Relaxed point defects in PbGe7Cu24 (Imm2)

Each is one defect in a periodic cell, named by the atoms that it adds and removes. Nearby atoms may have rearranged, and its site needn't be the most stable one. Unless it was free, the lattice is the bulk crystal's, which may come from another functional.

Ge in place of one Pb atom (Cu48Ge15Pb), relaxed in r2SCAN:
64
Lattice="8.3459 -5.2371 0 8.3459 5.2371 0 0 5.2371 9.0548" pbc="T T T"
Cu 9.389 -4.032 0.748
Cu 5.216 1.309 0.73
Cu 13.562 1.309 0.73
Cu 9.389 1.414 0.748
Ge 5.21 -1.309 0.787
Pb 9.389 -1.309 0.77
Ge 13.568 -1.309 0.787
Ge 9.389 3.928 0.786
Cu 3.137 -0.027 1.532
Cu 7.295 2.645 1.532
Cu 11.483 2.645 1.532
Cu 7.295 5.21 1.532
Cu 7.227 -2.676 1.561
Cu 7.227 0.058 1.561
Cu 11.551 0.058 1.561
Cu 3.205 2.561 1.561
Cu 5.196 0.006 3.018
Cu 13.582 0.006 3.018
Cu 5.236 2.613 3.018
Cu 9.389 2.632 3.014
Cu 13.542 2.613 3.018
Cu 9.389 5.223 3.014
Cu 9.389 -2.69 3.076
Cu 9.389 0.071 3.076
Cu 7.308 -1.309 3.764
Ge 3.137 1.302 3.759
Ge 7.295 1.317 3.759
Ge 11.483 1.317 3.759
Cu 3.124 3.928 3.764
Cu 7.303 3.928 3.794
Cu 11.476 3.928 3.794
Ge 7.295 6.539 3.759
Ge 9.389 -1.309 5.315
Cu 5.216 1.309 5.274
Cu 9.389 1.315 5.273
Cu 13.562 1.309 5.274
Ge 5.205 3.928 5.316
Ge 9.389 3.928 5.305
Ge 13.573 3.928 5.316
Cu 9.389 6.54 5.273
Cu 7.31 -0.012 6.047
Cu 3.123 2.63 6.047
Cu 7.286 2.618 6.04
Cu 11.492 2.618 6.04
Cu 3.123 5.225 6.047
Cu 7.286 5.238 6.04
Cu 11.492 5.238 6.04
Cu 7.31 7.867 6.047
Cu 9.389 -0.005 7.52
Cu 5.186 2.602 7.518
Cu 9.389 2.565 7.452
Cu 13.592 2.602 7.518
Cu 5.186 5.254 7.518
Cu 9.389 5.29 7.452
Cu 13.592 5.254 7.518
Cu 9.389 7.861 7.52
Cu 7.21 3.928 8.241
Cu 11.568 3.928 8.241
Ge 7.305 1.321 8.271
Cu 3.125 3.928 8.308
Ge 7.305 6.534 8.271
Ge 11.473 6.534 8.271
Ge 3.127 6.558 8.271
Cu 7.308 9.165 8.308

One Pb vacancy (Cu48Ge14Pb), relaxed in r2SCAN:
63
Lattice="8.3459 -5.2371 0 8.3459 5.2371 0 0 5.2371 9.0548" pbc="T T T"
Cu 9.392 -4.032 0.744
Cu 5.211 1.264 0.724
Cu 9.392 1.414 0.744
Cu 13.557 1.355 0.724
Pb 9.376 -1.309 0.769
Ge 13.57 -1.309 0.791
Ge 9.408 3.928 0.786
Cu 7.187 -2.633 1.54
Cu 3.172 -0.049 1.513
Cu 7.187 0.015 1.54
Cu 7.295 2.636 1.527
Cu 11.518 2.668 1.513
Cu 7.295 5.219 1.527
Cu 11.554 0.063 1.552
Cu 3.208 2.556 1.552
Cu 5.193 -0.043 2.979
Cu 13.586 0.042 2.995
Cu 5.24 2.576 2.995
Cu 9.375 2.629 3.012
Cu 13.538 2.662 2.979
Cu 9.375 5.227 3.012
Cu 9.411 -2.692 3.076
Cu 9.411 0.073 3.076
Cu 7.304 -1.309 3.731
Ge 3.153 1.285 3.744
Ge 7.285 1.298 3.741
Ge 11.499 1.333 3.744
Ge 7.285 6.557 3.741
Cu 3.152 3.928 3.768
Cu 7.282 3.928 3.799
Cu 11.475 3.928 3.76
Ge 9.378 -1.309 5.32
Cu 5.22 1.318 5.273
Cu 9.387 1.317 5.27
Cu 13.566 1.3 5.273
Ge 5.206 3.928 5.338
Ge 9.4 3.928 5.313
Ge 13.575 3.928 5.32
Cu 9.387 6.539 5.27
Cu 3.112 2.63 6.048
Cu 11.51 2.618 6.046
Cu 3.112 5.225 6.048
Cu 11.51 5.238 6.046
Cu 7.294 -0.007 6.053
Cu 7.296 2.624 6.053
Cu 7.296 5.232 6.053
Cu 7.294 7.863 6.053
Cu 9.357 0 7.526
Cu 9.423 2.549 7.461
Cu 5.182 2.614 7.535
Cu 13.592 2.606 7.523
Cu 5.182 5.241 7.535
Cu 9.423 5.307 7.461
Cu 13.592 5.25 7.523
Cu 9.357 7.856 7.526
Ge 7.27 1.381 8.307
Cu 3.14 3.928 8.312
Cu 7.169 3.928 8.279
Cu 11.579 3.928 8.26
Ge 3.158 6.499 8.302
Ge 7.27 6.474 8.307
Ge 11.504 6.594 8.302
Cu 7.295 9.165 8.324
